Relaxed point defects in Sn3WO6 (C2/c)

Each is one defect in a periodic cell, named by the atoms that it adds and removes. Nearby atoms may have rearranged, and its site needn't be the most stable one. Unless it was free, the lattice is the bulk crystal's, which may come from another functional.

One O vacancy (O71Sn36W12), relaxed in r2SCAN:
119
Lattice="-12.9505 0 -0.0841 32.3763 -12.1134 0.2102 -18.1124 0 12.8343" pbc="T T T"
O 2.201 -3.077 0.419
O 8.682 -7.079 0.46
O 28.08 -11.148 0.587
O 13.208 -9.245 0.637
O 6.713 -5.206 0.621
O 0.243 -1.187 0.568
O -4.016 -2.902 0.74
O 15.406 -6.982 0.869
O -6.267 -0.783 0.947
O 0.211 -4.828 1.019
O 19.664 -8.85 1.115
W 6.995 -7.003 1.23
W 0.523 -2.978 1.19
W 26.396 -11.05 1.339
Sn -6.069 -2.991 1.431
Sn -9.342 -0.511 1.442
Sn 3.735 -5.312 1.526
O -1.453 -2.912 1.508
Sn -2.702 -1.225 1.469
Sn 20.036 -11.088 1.575
O 24.403 -10.996 1.641
Sn 23.049 -9.379 1.556
Sn 13.349 -7.079 1.567
O 5.022 -6.97 1.559
Sn -2.756 -4.568 1.585
Sn 16.695 -8.658 1.703
O 13.889 -10.815 2.931
O 7.464 -6.788 2.903
O 0.994 -2.739 2.86
O -3.553 -2.747 3.616
O 2.927 -6.811 3.686
O 22.344 -10.789 3.836
Sn -6.319 -0.544 4.84
Sn 6.661 -8.626 4.948
Sn 0.185 -4.567 4.881
Sn -9.435 -2.992 4.947
Sn -12.769 -1.241 4.918
O 5.376 -6.958 5.033
Sn 6.659 -5.295 5.045
O -1.105 -2.902 4.96
Sn 16.452 -11.128 5.107
O 11.84 -10.977 5.077
Sn 13.13 -9.327 5.093
Sn 9.993 -7.081 5.085
W -3.083 -2.99 5.281
W 9.864 -11.049 5.406
W 3.396 -7.026 5.353
O -2.745 -4.838 5.439
O -9.225 -0.797 5.423
O 3.75 -8.884 5.542
O -11.478 -2.912 5.64
O 14.412 -11.009 5.813
O 7.949 -6.967 5.781
O -15.784 -1.184 5.821
O 10.112 -9.251 6.033
O 3.649 -5.235 5.964
O -4.759 -3.119 6.047
O 1.726 -7.176 6.121
O 21.14 -11.197 6.256
O -19.794 -0.943 6.762
O -0.362 -4.954 6.882
O 6.113 -9.031 6.96
O -2.285 -6.896 7.031
O -8.775 -2.87 6.99
O 17.125 -10.958 7.131
O -6.594 -5.139 7.211
O -13.074 -1.12 7.168
O 12.826 -9.195 7.347
O -2.379 -3.244 7.492
O 10.586 -11.326 7.609
O 4.109 -7.314 7.582
W -2.034 -5.097 7.648
W -8.516 -1.064 7.62
W 4.424 -9.162 7.674
Sn -8.639 -5.021 7.907
Sn -11.787 -2.793 7.904
O -10.491 -1.143 7.946
Sn -15.119 -1.024 7.853
O 2.451 -9.242 8.024
Sn -5.318 -6.809 7.953
O -4.015 -5.171 7.975
Sn -5.286 -3.486 8.05
Sn 14.092 -10.883 8.064
Sn 10.787 -9.082 8.058
Sn 1.182 -7.559 8.122
Sn 7.644 -11.588 8.165
O -20.99 -1.316 9.201
O -1.566 -5.337 9.316
O 4.863 -9.505 9.37
O -12.587 -1.321 10.004
O 0.358 -9.398 10.118
O -6.127 -5.348 10.074
Sn 4.176 -10.671 11.217
Sn -8.883 -7.388 11.31
Sn -15.356 -3.473 11.266
O -23.106 -1.092 11.275
Sn 10.551 -11.53 11.435
O 2.821 -9.109 11.383
O -3.683 -5.159 11.419
Sn -12.024 -5.021 11.412
Sn -8.88 -2.748 11.413
Sn -18.48 -0.979 11.368
Sn 7.458 -9.016 11.524
Sn -2.389 -6.805 11.459
W -25.091 -1.049 11.596
W -5.663 -5.086 11.744
W 0.838 -9.128 11.783
O -18.302 -3.243 11.805
O 1.113 -7.27 11.944
O 7.566 -11.314 11.961
O 5.388 -9.093 12.147
O -14.068 -5.128 12.114
O -20.533 -1.066 12.067
O -11.834 -2.856 12.298
O 1.189 -10.914 12.383
O -5.389 -6.898 12.359
O -26.766 -1.01 12.357
O -7.338 -4.996 12.514
O -0.839 -9.067 12.557
